Relaxed point defects in CeHf7O16 (P-1)

Each is one defect in a periodic cell, named by the atoms that it adds and removes. Nearby atoms may have rearranged, and its site needn't be the most stable one. Unless it was free, the lattice is the bulk crystal's, which may come from another functional.

One O vacancy (Ce4Hf28O63), loosely relaxed in r2SCAN:
95
Lattice="5.1914 -4.0132 -8.0336 -6.2757 -8.314 0.0122 -5.6999 4.266 -8.0322" pbc="T T T"
O -1.291 -1.336 -15.349
O -4.438 -5.422 -15.133
O -3.996 -2.066 -14.147
Ce -0.513 0.114 -13.852
Hf -3.603 -4.142 -13.783
O -2.499 -5.882 -13.191
O 0.651 -1.791 -13.212
Hf -3.497 -1.003 -12.314
Hf -6.486 -5.095 -12.194
O -2.484 -3.012 -12.247
O -5.614 -7.128 -12.058
O -4.47 -4.943 -12.003
O -1.424 -0.74 -11.867
Hf -3.469 -6.999 -11.794
Hf -0.41 -2.789 -11.81
O -7.145 -3.436 -11.264
O -1.486 -7.569 -11.248
O 1.58 -3.394 -11.233
O -3.819 0.704 -11.239
O -7.667 -6.17 -10.924
O -4.604 -1.988 -10.915
Hf -6.536 -7.965 -10.319
O -4.299 -8.344 -10.156
Ce -3.403 -3.839 -10.208
O -6.591 -0.052 -10.158
O -1.015 -4.18 -10.089
O -9.606 -4.143 -10.112
O 0.083 -1.731 -9.979
O -5.275 2.215 -9.953
O -2.963 -6.095 -9.947
Hf -0.777 -6.306 -9.755
Hf -6.309 -2.125 -9.772
Hf 2.279 -2.09 -9.838
Hf -3.078 1.984 -9.776
O -5.408 -3.924 -9.267
O -1.988 0.291 -9.197
O 0.321 -8.016 -9.141
O 3.236 -3.822 -9.134
O -5.795 -6.764 -8.858
O -2.581 -2.449 -8.708
Hf -3.783 -7.324 -8.339
Hf -0.636 -3.073 -8.317
Hf -6.059 0.962 -8.334
O -2.818 -9.373 -8.197
O -8.213 -5.283 -8.153
Hf -9.202 -3.096 -8.248
O -5.115 -1.071 -8.173
O 0.392 -5.287 -8.147
O -1.662 -7.041 -7.886
O -7.177 -2.808 -7.909
O 1.377 -2.771 -7.938
O -3.961 1.253 -7.906
Hf -6.187 -5.017 -7.771
Hf 2.417 -5.045 -7.771
Hf -0.7 -9.011 -7.696
Hf -2.982 -0.728 -7.712
O -4.186 -5.562 -7.407
O -0.951 -1.342 -7.163
O -10.067 -4.245 -6.891
O -1.47 -4.238 -6.921
O -7.096 -0.073 -6.899
O -4.672 -8.318 -6.757
Hf -3.822 -10.196 -6.463
Hf -9.079 -5.969 -6.275
Hf -0.483 -5.966 -6.285
Hf -5.987 -1.771 -6.295
O -6.866 -6.342 -6.109
O -3.783 -1.99 -6.111
O -5.753 -3.903 -5.98
O 2.79 -3.911 -6.01
O -0.154 -8.024 -5.861
O -2.48 0.284 -5.909
O -1.825 -10.002 -5.823
Ce -3.367 -4.235 -5.833
Hf -0.235 -0.095 -5.739
O -2.31 -6.223 -5.198
O 0.984 -1.793 -5.09
O -8.346 -4.669 -4.864
O 0.205 -4.652 -4.874
O -5.266 -0.501 -4.828
Hf -6.381 -5.261 -4.292
Hf -3.266 -1.076 -4.274
O -5.322 -7.279 -4.207
O -2.229 -3.127 -4.027
O -1.123 -0.912 -4.02
O -4.292 -5.013 -3.754
Hf -0.105 -2.967 -3.758
Hf -3.372 -6.887 -3.611
O -7.452 -6.252 -2.885
O -4.248 -2.175 -2.85
Hf -3.124 -3.865 -2.264
Ce -6.319 -8.126 -2.168
O -2.806 -5.966 -1.87
O -2.354 -2.682 -0.854
O -5.529 -6.771 -0.574

One O vacancy (Ce4Hf28O63, charge +2), loosely relaxed in r2SCAN:
95
Lattice="5.1914 -4.0132 -8.0336 -6.2757 -8.314 0.0122 -5.6999 4.266 -8.0322" pbc="T T T"
O -1.278 -1.311 -15.325
O -4.453 -5.438 -15.14
O -3.992 -2.064 -14.155
Hf -3.609 -4.152 -13.8
Ce -0.499 0.065 -13.829
O -2.507 -5.883 -13.199
O 0.638 -1.791 -13.223
Hf -3.505 -1.002 -12.317
Hf -6.487 -5.099 -12.204
O -2.496 -3.018 -12.219
O -5.622 -7.145 -12.085
O -4.472 -4.938 -11.989
O -1.411 -0.739 -11.899
Hf -3.472 -7.002 -11.797
Hf -0.404 -2.8 -11.796
O -7.144 -3.432 -11.265
O -1.503 -7.574 -11.238
O 1.581 -3.389 -11.231
O -3.831 0.701 -11.232
O -7.663 -6.17 -10.919
O -4.586 -2.006 -10.9
Hf -6.53 -7.954 -10.307
Ce -3.403 -3.835 -10.226
O -6.587 -0.048 -10.151
O -4.294 -8.336 -10.149
O -1.044 -4.172 -10.098
O -9.625 -4.143 -10.115
O 0.078 -1.729 -9.97
O -2.977 -6.059 -9.948
Hf -0.783 -6.307 -9.758
Hf -6.311 -2.119 -9.765
Hf 2.276 -2.085 -9.833
Hf -3.084 1.986 -9.781
O -5.36 -3.915 -9.26
O -1.986 0.29 -9.201
O 0.322 -8.009 -9.144
O 3.284 -3.828 -9.148
O -5.785 -6.741 -8.854
O -2.595 -2.472 -8.731
Hf -3.777 -7.315 -8.33
Hf -9.199 -3.103 -8.252
Hf -0.629 -3.078 -8.319
Hf -6.057 0.959 -8.331
O -2.82 -9.369 -8.197
O -5.115 -1.066 -8.168
O -8.23 -5.259 -8.138
O 0.37 -5.256 -8.14
O -1.666 -7.04 -7.891
O -7.164 -2.826 -7.916
O 1.401 -2.797 -7.945
O -3.961 1.255 -7.912
Hf -6.189 -5.006 -7.762
Hf 2.401 -5.037 -7.774
Hf -0.704 -9.012 -7.706
Hf -2.984 -0.731 -7.722
O -4.174 -5.545 -7.369
O -0.959 -1.355 -7.173
O -10.107 -4.239 -6.875
O -1.506 -4.227 -6.903
O -7.096 -0.065 -6.895
O -4.667 -8.313 -6.754
Hf -3.817 -10.195 -6.463
Hf -9.072 -5.981 -6.28
Hf -0.485 -5.973 -6.291
Hf -5.986 -1.768 -6.293
O -6.859 -6.342 -6.115
O -3.775 -2.021 -6.112
O -5.733 -3.902 -5.968
O 2.824 -3.918 -6.004
O -0.167 -8.027 -5.863
O -2.483 0.276 -5.917
O -1.797 -10.047 -5.845
Ce -3.368 -4.242 -5.818
Hf -0.231 -0.104 -5.75
O -2.32 -6.194 -5.201
O 0.975 -1.803 -5.102
O -8.348 -4.681 -4.861
O 0.209 -4.659 -4.873
O -5.256 -0.501 -4.832
Hf -6.382 -5.261 -4.293
Hf -3.266 -1.076 -4.273
O -5.335 -7.278 -4.178
O -2.236 -3.132 -4.047
O -1.116 -0.9 -4.003
O -4.287 -4.999 -3.778
Hf -0.107 -2.966 -3.759
Hf -3.368 -6.881 -3.599
O -7.436 -6.272 -2.869
O -4.246 -2.167 -2.841
Hf -3.125 -3.855 -2.254
Ce -6.319 -8.126 -2.193
O -2.812 -5.965 -1.859
O 0.414 -2.017 -1.921
O -2.343 -2.664 -0.849
O -5.534 -6.783 -0.624

One O vacancy (Ce4Hf28O63, charge +1, atomic moments summing to 1 μB), loosely relaxed in r2SCAN:
95
Lattice="5.1914 -4.0132 -8.0336 -6.2757 -8.314 0.0122 -5.6999 4.266 -8.0322" pbc="T T T"
O -1.284 -1.331 -15.343
O -4.445 -5.432 -15.14
O -3.992 -2.07 -14.151
Ce -0.504 0.092 -13.853
Hf -3.605 -4.151 -13.792
O -2.503 -5.89 -13.199
O 0.644 -1.797 -13.218
Hf -3.5 -1.007 -12.315
Hf -6.483 -5.1 -12.193
O -2.489 -3.022 -12.232
O -5.615 -7.139 -12.066
O -4.469 -4.943 -11.996
O -1.417 -0.745 -11.88
Hf -3.472 -7.005 -11.797
Hf -0.405 -2.798 -11.804
O -7.148 -3.434 -11.271
O -1.493 -7.575 -11.244
O 1.581 -3.395 -11.23
O -3.823 0.7 -11.239
O -7.665 -6.174 -10.918
O -4.589 -2 -10.901
Hf -6.53 -7.963 -10.312
O -4.292 -8.346 -10.152
Ce -3.405 -3.839 -10.216
O -6.588 -0.053 -10.156
O -1.032 -4.18 -10.093
O -9.619 -4.148 -10.116
O 0.085 -1.735 -9.974
O -2.971 -6.08 -9.949
Hf -0.78 -6.31 -9.757
Hf -6.311 -2.126 -9.77
Hf 2.285 -2.095 -9.837
Hf -3.085 1.979 -9.779
O -5.391 -3.933 -9.278
O -1.988 0.284 -9.204
O 0.319 -8.018 -9.144
O 3.261 -3.831 -9.14
O -5.79 -6.763 -8.847
O -2.593 -2.47 -8.716
Hf -3.779 -7.328 -8.334
Hf -9.201 -3.106 -8.254
Hf -0.634 -3.081 -8.32
Hf -6.056 0.958 -8.334
O -2.819 -9.374 -8.198
O -5.116 -1.075 -8.172
O -8.22 -5.276 -8.149
O 0.383 -5.272 -8.142
O -1.661 -7.042 -7.888
O -7.168 -2.823 -7.916
O 1.388 -2.784 -7.946
O -3.96 1.248 -7.909
Hf -6.189 -5.015 -7.77
Hf 2.416 -5.048 -7.773
Hf -0.705 -9.022 -7.701
Hf -2.982 -0.733 -7.72
O -4.173 -5.548 -7.4
O -0.954 -1.348 -7.174
O -10.075 -4.244 -6.883
O -1.481 -4.231 -6.903
O -7.094 -0.073 -6.896
O -4.662 -8.315 -6.746
Hf -3.815 -10.2 -6.466
Hf -9.074 -5.979 -6.278
Hf -0.48 -5.973 -6.286
Hf -5.986 -1.773 -6.296
O -6.86 -6.347 -6.112
O -3.778 -2.009 -6.109
O -5.739 -3.909 -5.977
O 2.803 -3.918 -6.008
O -0.162 -8.032 -5.861
O -2.481 0.275 -5.915
O -1.808 -10.022 -5.828
Ce -3.363 -4.24 -5.832
Hf -0.232 -0.105 -5.744
O -2.32 -6.212 -5.203
O 0.978 -1.804 -5.102
O -8.345 -4.681 -4.86
O 0.207 -4.664 -4.867
O -5.26 -0.509 -4.829
Hf -6.382 -5.268 -4.291
Hf -3.263 -1.077 -4.271
O -5.328 -7.284 -4.189
O -2.234 -3.134 -4.039
O -1.117 -0.908 -4.011
O -4.287 -5.008 -3.772
Hf -0.105 -2.97 -3.758
Hf -3.372 -6.888 -3.603
O -7.437 -6.268 -2.876
O -4.247 -2.175 -2.845
Hf -3.124 -3.864 -2.26
Ce -6.326 -8.132 -2.178
O -2.809 -5.969 -1.867
O 0.417 -2.034 -1.924
O -2.35 -2.682 -0.851
O -5.531 -6.785 -0.605

F in place of one O atom (Ce4FHf28O63, charge -1), loosely relaxed in r2SCAN:
96
Lattice="5.1914 -4.0132 -8.0336 -6.2757 -8.314 0.0122 -5.6999 4.266 -8.0322" pbc="T T T"
O -1.305 -1.337 -15.347
O -4.391 -5.39 -15.199
O -3.994 -2.039 -14.152
O -7.178 -6.01 -14.124
Hf -3.648 -4.136 -13.806
Ce -0.474 0.057 -13.837
O -2.521 -5.863 -13.172
O 0.69 -1.823 -13.183
Hf -6.67 -5.107 -12.285
O -2.48 -3.015 -12.278
Hf -3.488 -0.977 -12.32
O -4.556 -4.933 -12.053
O -5.62 -7.164 -12.037
Hf -3.504 -7.005 -11.802
Hf -0.401 -2.788 -11.776
O -1.414 -0.776 -11.817
O -3.811 0.742 -11.259
O -1.5 -7.567 -11.234
O -6.986 -3.424 -11.168
O 1.571 -3.406 -11.17
O -7.652 -6.233 -10.9
O -4.542 -1.939 -10.874
Hf -6.523 -7.954 -10.293
Ce -3.452 -3.888 -10.326
O -4.299 -8.359 -10.132
O -9.595 -4.194 -10.095
O -1.055 -4.136 -10.057
O -6.593 -0.059 -10.138
O -2.996 -6.087 -9.962
O 0.085 -1.74 -9.916
Hf -0.786 -6.307 -9.765
Hf -6.29 -2.113 -9.754
Hf 2.307 -2.095 -9.773
Hf -3.087 1.997 -9.779
O 0.329 -7.986 -9.162
O -2.005 0.273 -9.171
O -5.25 -3.807 -9.08
O 3.291 -3.814 -9.122
O -5.774 -6.69 -8.896
F -2.626 -2.404 -8.724
Hf -3.786 -7.323 -8.323
Hf -9.182 -3.078 -8.303
Hf -0.506 -3.086 -8.284
Hf -6.095 0.978 -8.337
O -8.179 -5.269 -8.157
O 0.406 -5.224 -8.159
O -2.808 -9.332 -8.132
O -5.09 -1.016 -8.135
O -1.66 -7.012 -7.916
O -7.164 -2.791 -7.893
O 1.429 -2.781 -7.881
O -3.96 1.297 -7.89
Hf 2.435 -4.988 -7.751
Hf -0.683 -9.037 -7.723
Hf -6.164 -4.997 -7.743
Hf -3.032 -0.627 -7.649
O -4.207 -5.637 -7.287
O -1.048 -1.378 -7.183
O -1.516 -4.211 -6.979
O -4.806 -8.372 -6.885
O -10.045 -4.22 -6.906
O -7.1 -0.068 -6.89
Hf -3.674 -10.05 -6.269
Hf -9.05 -5.927 -6.278
Hf -0.488 -5.94 -6.3
Hf -6.001 -1.76 -6.278
O -6.873 -6.328 -6.108
O -3.779 -1.972 -6.109
O 2.831 -3.868 -5.957
O -0.179 -7.997 -5.922
O -5.761 -3.884 -5.943
O -2.495 0.314 -5.902
Ce -3.368 -4.232 -5.785
Hf -0.251 -0.122 -5.759
O -2.2 -6.113 -5.152
O 0.866 -1.841 -5.165
O -8.342 -4.658 -4.859
O 0.217 -4.637 -4.88
O -2.963 -8.791 -4.798
O -5.272 -0.5 -4.8
Hf -6.36 -5.275 -4.274
O -5.361 -7.297 -4.23
Hf -3.272 -1.08 -4.239
O -2.234 -3.133 -4.008
O -1.158 -0.903 -4.012
O -4.295 -5.057 -3.773
Hf -0.115 -2.956 -3.766
Hf -3.286 -7.074 -3.729
O -7.453 -6.232 -2.858
O -4.259 -2.187 -2.86
Hf -3.127 -3.926 -2.265
Ce -6.29 -8.119 -2.209
O -2.777 -6.017 -1.905
O 0.414 -2.053 -1.921
O -2.374 -2.67 -0.86
O -5.453 -6.722 -0.711

F in place of one O atom (Ce4FHf28O63, atomic moments summing to 1 μB), loosely relaxed in r2SCAN:
96
Lattice="5.1914 -4.0132 -8.0336 -6.2757 -8.314 0.0122 -5.6999 4.266 -8.0322" pbc="T T T"
O -1.303 -1.327 -15.34
O -4.402 -5.397 -15.211
O -3.996 -2.045 -14.162
O -7.178 -6.034 -14.125
Hf -3.656 -4.146 -13.812
Ce -0.479 0.046 -13.833
O -2.528 -5.87 -13.184
O 0.671 -1.82 -13.196
Hf -6.676 -5.109 -12.287
O -2.492 -3.025 -12.267
Hf -3.493 -0.987 -12.326
O -5.629 -7.176 -12.051
O -4.563 -4.931 -12.05
Hf -3.509 -7.001 -11.805
Hf -0.411 -2.795 -11.772
O -1.41 -0.778 -11.84
O -3.821 0.735 -11.262
O -1.511 -7.571 -11.238
O -6.992 -3.418 -11.177
O 1.566 -3.399 -11.18
O -7.654 -6.232 -10.897
O -4.535 -1.954 -10.869
Hf -6.527 -7.951 -10.288
Ce -3.455 -3.888 -10.343
O -4.299 -8.356 -10.133
O -9.612 -4.193 -10.101
O -1.066 -4.136 -10.062
O -6.595 -0.06 -10.136
O -3.006 -6.07 -9.97
O 0.079 -1.741 -9.916
Hf -0.799 -6.304 -9.775
Hf -6.288 -2.117 -9.755
Hf 2.3 -2.092 -9.775
Hf -3.095 1.992 -9.788
O 0.319 -7.992 -9.172
O -2.012 0.269 -9.178
O -5.235 -3.821 -9.101
O 3.303 -3.824 -9.142
O -5.776 -6.69 -8.892
F -2.632 -2.414 -8.736
Hf -3.788 -7.318 -8.324
Hf -9.184 -3.087 -8.307
Hf -0.519 -3.091 -8.293
Hf -6.097 0.978 -8.335
O -8.193 -5.262 -8.152
O 0.393 -5.22 -8.157
O -2.815 -9.337 -8.135
O -5.099 -1.022 -8.133
O -1.665 -7.013 -7.927
O -7.158 -2.811 -7.904
O 1.433 -2.803 -7.895
O -3.964 1.292 -7.899
Hf 2.426 -4.984 -7.753
Hf -0.694 -9.041 -7.733
Hf -6.166 -4.99 -7.747
Hf -3.038 -0.64 -7.661
O -4.199 -5.622 -7.284
O -1.05 -1.383 -7.192
O -1.535 -4.208 -6.971
O -4.803 -8.37 -6.887
O -10.069 -4.217 -6.896
O -7.106 -0.07 -6.892
Hf -3.677 -10.053 -6.271
Hf -9.054 -5.933 -6.282
Hf -0.491 -5.947 -6.31
Hf -5.999 -1.763 -6.277
O -6.872 -6.33 -6.117
O -3.774 -1.993 -6.109
O 2.837 -3.876 -5.955
O -0.189 -8.004 -5.935
O -5.748 -3.887 -5.946
O -2.497 0.308 -5.913
Ce -3.369 -4.241 -5.793
Hf -0.257 -0.129 -5.773
O -2.216 -6.105 -5.17
O 0.858 -1.848 -5.175
O -8.347 -4.666 -4.857
O 0.215 -4.651 -4.882
O -2.963 -8.794 -4.804
O -5.271 -0.501 -4.806
Hf -6.362 -5.274 -4.283
O -5.373 -7.303 -4.214
Hf -3.279 -1.084 -4.24
O -2.241 -3.141 -4.025
O -1.159 -0.896 -4.005
O -4.289 -5.054 -3.802
Hf -0.119 -2.964 -3.776
Hf -3.288 -7.076 -3.733
O -7.446 -6.24 -2.854
O -4.263 -2.188 -2.859
Hf -3.132 -3.921 -2.265
Ce -6.299 -8.113 -2.219
O -2.782 -6.019 -1.904
O 0.402 -2.036 -1.93
O -2.376 -2.668 -0.858
O -5.47 -6.743 -0.722

F in place of one O atom (Ce4FHf28O63, charge +1), loosely relaxed in r2SCAN:
96
Lattice="5.1914 -4.0132 -8.0336 -6.2757 -8.314 0.0122 -5.6999 4.266 -8.0322" pbc="T T T"
O -1.293 -1.317 -15.329
O -4.427 -5.417 -15.172
O -3.998 -2.062 -14.156
Hf -3.631 -4.152 -13.797
Ce -0.488 0.057 -13.84
O -2.519 -5.872 -13.186
O 0.653 -1.804 -13.216
Hf -6.568 -5.105 -12.262
Hf -3.502 -0.994 -12.32
O -2.495 -3.018 -12.23
O -5.621 -7.154 -12.076
O -4.531 -4.927 -12.003
O -1.404 -0.756 -11.877
Hf -3.487 -6.999 -11.798
Hf -0.403 -2.798 -11.784
O -1.508 -7.574 -11.235
O -7.047 -3.418 -11.206
O 1.577 -3.392 -11.205
O -3.825 0.72 -11.244
O -7.658 -6.201 -10.93
O -4.561 -1.977 -10.883
Hf -6.527 -7.94 -10.298
Ce -3.405 -3.827 -10.249
O -4.292 -8.342 -10.143
O -9.623 -4.167 -10.11
O -1.039 -4.171 -10.1
O -6.592 -0.047 -10.14
O -2.988 -6.053 -9.953
O 0.091 -1.733 -9.949
Hf -0.782 -6.307 -9.765
Hf -6.303 -2.117 -9.762
Hf 2.284 -2.088 -9.797
Hf -3.087 1.991 -9.785
O 0.327 -8.003 -9.156
O -5.287 -3.859 -9.166
O -1.984 0.295 -9.192
O 3.294 -3.825 -9.14
O -5.771 -6.693 -8.889
O -2.591 -2.465 -8.752
Hf -3.782 -7.321 -8.329
Hf -9.192 -3.095 -8.281
Hf -0.616 -3.072 -8.311
Hf -6.071 0.969 -8.328
O -2.818 -9.35 -8.161
O -8.213 -5.257 -8.149
O 0.379 -5.242 -8.146
O -5.117 -1.048 -8.146
O -1.662 -7.032 -7.906
O -7.164 -2.819 -7.906
O 1.418 -2.786 -7.908
O -3.964 1.271 -7.924
Hf -6.185 -4.997 -7.754
Hf 2.408 -5.008 -7.762
Hf -0.702 -9.041 -7.718
Hf -2.996 -0.733 -7.73
O -4.187 -5.587 -7.31
O -1.002 -1.369 -7.172
O -4.767 -8.352 -6.853
O -10.1 -4.237 -6.9
O -1.512 -4.226 -6.914
O -7.103 -0.06 -6.887
Hf -3.753 -10.141 -6.386
Hf -9.065 -5.974 -6.293
Hf -0.487 -5.962 -6.291
Hf -5.992 -1.762 -6.286
O -6.869 -6.335 -6.117
O -3.782 -2.017 -6.104
O -1.576 -10.25 -6.023
O -5.737 -3.897 -5.953
O 2.825 -3.897 -5.977
O -0.201 -8.026 -5.889
O -2.49 0.281 -5.924
Ce -3.362 -4.235 -5.803
Hf -0.253 -0.116 -5.765
O -2.263 -6.132 -5.172
O 0.897 -1.839 -5.158
O -8.353 -4.672 -4.867
O 0.216 -4.66 -4.87
F -3.042 -8.765 -4.782
O -5.26 -0.498 -4.824
Hf -6.383 -5.267 -4.287
Hf -3.27 -1.073 -4.264
O -5.358 -7.285 -4.187
O -2.236 -3.137 -4.042
O -1.137 -0.894 -3.993
O -4.282 -5.034 -3.796
Hf -0.111 -2.965 -3.772
Hf -3.328 -6.97 -3.651
O -7.442 -6.257 -2.859
O -4.25 -2.181 -2.858
Hf -3.126 -3.882 -2.256
Ce -6.318 -8.111 -2.209
O -2.801 -5.992 -1.885
O 0.405 -2.015 -1.931
O -2.358 -2.658 -0.854
O -5.492 -6.757 -0.701

F in place of one O atom (Ce4FHf28O63, charge +1), relaxed in HSE06:
96
Lattice="5.1914 -4.0132 -8.0336 -6.2757 -8.314 0.0122 -5.6999 4.266 -8.0322" pbc="T T T"
O -1.291 -1.311 -15.324
O -4.428 -5.417 -15.177
O -4 -2.061 -14.147
Hf -3.631 -4.156 -13.797
Ce -0.491 0.043 -13.834
O -2.521 -5.871 -13.189
O 0.649 -1.795 -13.218
Hf -6.567 -5.11 -12.263
Hf -3.506 -0.991 -12.317
O -2.503 -3.018 -12.212
O -5.626 -7.156 -12.077
O -4.528 -4.923 -12.002
O -1.399 -0.755 -11.893
Hf -3.487 -6.997 -11.795
Hf -0.399 -2.801 -11.785
O -1.516 -7.572 -11.233
O -7.048 -3.415 -11.213
O 1.575 -3.391 -11.21
O -3.831 0.723 -11.244
O -7.653 -6.2 -10.921
O -4.554 -1.988 -10.879
Hf -6.527 -7.939 -10.299
Ce -3.405 -3.818 -10.25
O -4.296 -8.34 -10.136
O -9.63 -4.163 -10.098
O -1.05 -4.17 -10.092
O -6.594 -0.048 -10.133
O -2.991 -6.04 -9.958
O 0.089 -1.734 -9.958
Hf -0.782 -6.309 -9.764
Hf -6.298 -2.122 -9.764
Hf 2.282 -2.091 -9.798
Hf -3.085 1.99 -9.782
O 0.326 -8.004 -9.165
O -5.276 -3.861 -9.175
O -1.985 0.294 -9.198
O 3.307 -3.824 -9.148
O -5.771 -6.694 -8.883
O -2.594 -2.476 -8.757
Hf -3.789 -7.314 -8.328
Hf -9.196 -3.098 -8.277
Hf -0.622 -3.072 -8.309
Hf -6.075 0.971 -8.328
O -2.821 -9.346 -8.155
O -8.214 -5.255 -8.135
O 0.377 -5.239 -8.134
O -5.119 -1.043 -8.138
O -1.661 -7.036 -7.914
O -7.161 -2.822 -7.919
O 1.42 -2.781 -7.917
O -3.96 1.266 -7.929
Hf -6.178 -4.994 -7.754
Hf 2.413 -5.009 -7.766
Hf -0.694 -9.042 -7.725
Hf -2.99 -0.739 -7.733
O -4.184 -5.578 -7.306
O -1.004 -1.367 -7.177
O -10.112 -4.236 -6.89
O -1.524 -4.225 -6.906
O -7.101 -0.059 -6.88
O -4.765 -8.351 -6.848
Hf -3.756 -10.142 -6.391
Hf -9.067 -5.97 -6.289
Hf -0.488 -5.956 -6.291
Hf -5.992 -1.759 -6.288
O -6.87 -6.332 -6.109
O -3.777 -2.028 -6.101
O -1.572 -10.261 -6.022
O -5.727 -3.897 -5.96
O 2.833 -3.9 -5.988
O -0.199 -8.028 -5.898
O -2.488 0.28 -5.931
Ce -3.365 -4.244 -5.802
Hf -0.253 -0.119 -5.764
O -2.268 -6.12 -5.178
O 0.891 -1.841 -5.167
O -8.351 -4.673 -4.86
O 0.219 -4.66 -4.865
F -3.038 -8.769 -4.779
O -5.254 -0.498 -4.825
Hf -6.386 -5.265 -4.285
Hf -3.272 -1.074 -4.266
O -5.369 -7.283 -4.167
O -2.239 -3.139 -4.045
O -1.134 -0.889 -3.992
O -4.274 -5.035 -3.815
Hf -0.111 -2.962 -3.769
Hf -3.323 -6.971 -3.658
O -7.438 -6.268 -2.852
O -4.248 -2.181 -2.854
Hf -3.127 -3.879 -2.258
Ce -6.312 -8.106 -2.212
O -2.798 -5.996 -1.895
O 0.403 -2.005 -1.934
O -2.356 -2.66 -0.851
O -5.494 -6.767 -0.704

One Ce vacancy (Ce3Hf28O64), relaxed in r2SCAN:
95
Lattice="5.1914 -4.0132 -8.0336 -6.2757 -8.314 0.0122 -18.2513 -12.362 -8.0079" pbc="T T T"
O -13.629 -17.936 -15.205
O -16.937 -22.132 -15.135
O -12.66 -17.372 -14.319
O -16.488 -18.669 -14.158
Hf -16.182 -20.766 -13.783
O -12.11 -18.419 -13.464
O -8.773 -14.189 -13.183
Hf -15.9 -17.566 -12.355
Hf -19.189 -21.849 -12.321
O -15.026 -19.677 -12.27
O -11.888 -15.407 -11.985
O -10.781 -13.207 -12.024
Hf -9.835 -15.273 -11.799
Hf -6.748 -11.059 -11.705
O -13.968 -17.468 -11.649
O -4.665 -11.499 -11.393
O -19.529 -20.043 -11.196
O -16.361 -15.895 -11.211
O -7.778 -15.875 -11.235
O -17.039 -18.585 -10.885
O -13.921 -14.485 -10.821
Hf -12.791 -16.246 -10.344
Ce -9.67 -12.13 -10.286
O -22.161 -20.808 -10.113
O -19.137 -16.685 -10.119
O -10.557 -16.632 -10.12
O -7.281 -12.467 -10.124
O -9.263 -14.338 -9.946
O -6.132 -10.057 -9.883
Hf -18.779 -18.759 -9.816
Hf -15.659 -14.633 -9.789
Hf -7.062 -14.644 -9.754
Hf -3.972 -10.375 -9.764
O -11.504 -12.174 -9.153
O -2.986 -12.185 -9.226
O 0.368 -8.006 -9.153
O -14.519 -16.266 -9.103
O -12.077 -14.981 -8.833
O -8.831 -10.784 -8.771
Hf -21.653 -19.594 -8.411
Hf -18.559 -15.718 -8.332
Hf -10.07 -15.613 -8.305
Hf -6.843 -11.396 -8.288
O -2.799 -9.351 -8.184
O -17.61 -17.663 -8.143
O -5.864 -13.515 -8.127
O -16.508 -15.324 -7.889
O -14.733 -13.32 -7.916
O -13.362 -11.112 -7.944
O -4.802 -11.125 -7.907
O -1.655 -7.027 -7.922
Hf -9.232 -9.075 -7.755
Hf -12.455 -13.272 -7.738
Hf -0.714 -9.107 -7.684
Hf 2.412 -4.886 -7.698
O -10.489 -13.876 -7.266
O -7.266 -9.712 -7.146
O -19.629 -16.701 -6.894
O -7.797 -12.545 -6.916
O -4.747 -8.356 -6.869
Hf -15.334 -14.366 -6.254
Hf -12.251 -10.054 -6.262
Hf -3.599 -10.112 -6.281
Hf -0.445 -5.958 -6.296
O -13.172 -14.631 -6.128
O -10.041 -10.321 -6.068
O -1.482 -10.259 -6.132
O -12.022 -12.196 -5.939
O -8.75 -8.032 -5.933
O -0.126 -8.014 -5.944
O 2.767 -3.874 -5.945
Ce -9.616 -12.544 -5.763
Hf -6.477 -8.444 -5.768
O -2.224 -6.113 -5.212
O -5.385 -10.151 -5.144
O -14.755 -12.972 -4.905
O 0.219 -4.667 -4.865
O -11.526 -8.767 -4.814
O -2.973 -8.838 -4.775
Hf -12.625 -13.555 -4.284
Hf -9.55 -9.337 -4.252
O -5.368 -7.273 -4.223
O -8.501 -11.435 -4.017
O -7.419 -9.175 -3.992
Hf -3.255 -7.117 -3.783
O -4.274 -5.013 -3.817
Hf -0.094 -2.965 -3.804
O -10.476 -10.429 -2.793
O -7.395 -6.215 -2.847
Ce -6.291 -8.103 -2.249
Hf -3.09 -3.833 -2.22
O -2.784 -6.006 -1.909
O 0.398 -2.008 -1.937
O -2.254 -2.601 -0.775
O -5.443 -6.855 -0.662
